Relaxed point defects in CuAlTeSe (I212121)

Each is one defect in a periodic cell, named by the atoms that it adds and removes. Nearby atoms may have rearranged, and its site needn't be the most stable one. Unless it was free, the lattice is the bulk crystal's, which may come from another functional.

Al in place of one Se atom (Al13Cu12Se11Te12, charge +3), relaxed in r2SCAN:
48
Lattice="-2.9162 -8.7499 -5.7501 2.9162 -8.7499 5.7501 -11.6649 0 0" pbc="T T T"
Cu -8.735 -10.294 -4.389
Cu -2.929 -10.275 -4.434
Al -11.528 -7.392 -4.359
Al -5.87 -7.359 -4.438
Te -4.345 -11.69 -2.859
Te -7.376 -8.781 -2.854
Te -1.55 -8.768 -2.923
Te -4.291 -5.899 -2.931
Te -10.209 -11.721 -2.816
Te -10.107 -5.873 -2.824
Al -5.819 -4.388 -1.364
Cu -2.992 -13.184 -1.326
Cu -8.583 -12.917 -1.342
Al -11.698 -10.167 -1.316
Al -5.819 -10.201 -1.322
Cu -2.923 -7.324 -1.303
Al -11.665 -4.449 -1.277
Cu -8.68 -7.316 -1.22
Se -1.548 -11.615 -0.068
Se -4.394 -14.666 0.012
Se -10.223 -8.775 0.015
Se -4.397 -8.756 0.014
Se -7.26 -5.811 0.014
Se -1.518 -5.824 0.018
Se -10.224 -2.991 0.012
Se -4.388 -2.983 0.01
Se -7.268 -0.089 0.015
Se -1.506 -0.086 0.015
Al -10.186 -14.148 0.071
Se -7.238 -11.619 0.103
Al -8.748 -10.16 1.349
Al -2.968 -10.198 1.346
Cu -5.868 -7.319 1.333
Cu -0.082 -7.314 1.264
Al -8.776 -4.435 1.312
Cu -5.797 -13.189 1.362
Cu -0.209 -12.915 1.379
Al -2.962 -4.394 1.385
Te 1.43 -11.73 2.844
Te -4.44 -11.687 2.882
Te -1.407 -8.784 2.876
Te 1.334 -5.86 2.863
Te -7.229 -8.762 2.959
Te -4.494 -5.889 2.958
Cu -0.041 -10.287 4.417
Al -8.916 -7.382 4.391
Cu -5.848 -10.273 4.466
Al -2.915 -7.359 4.458
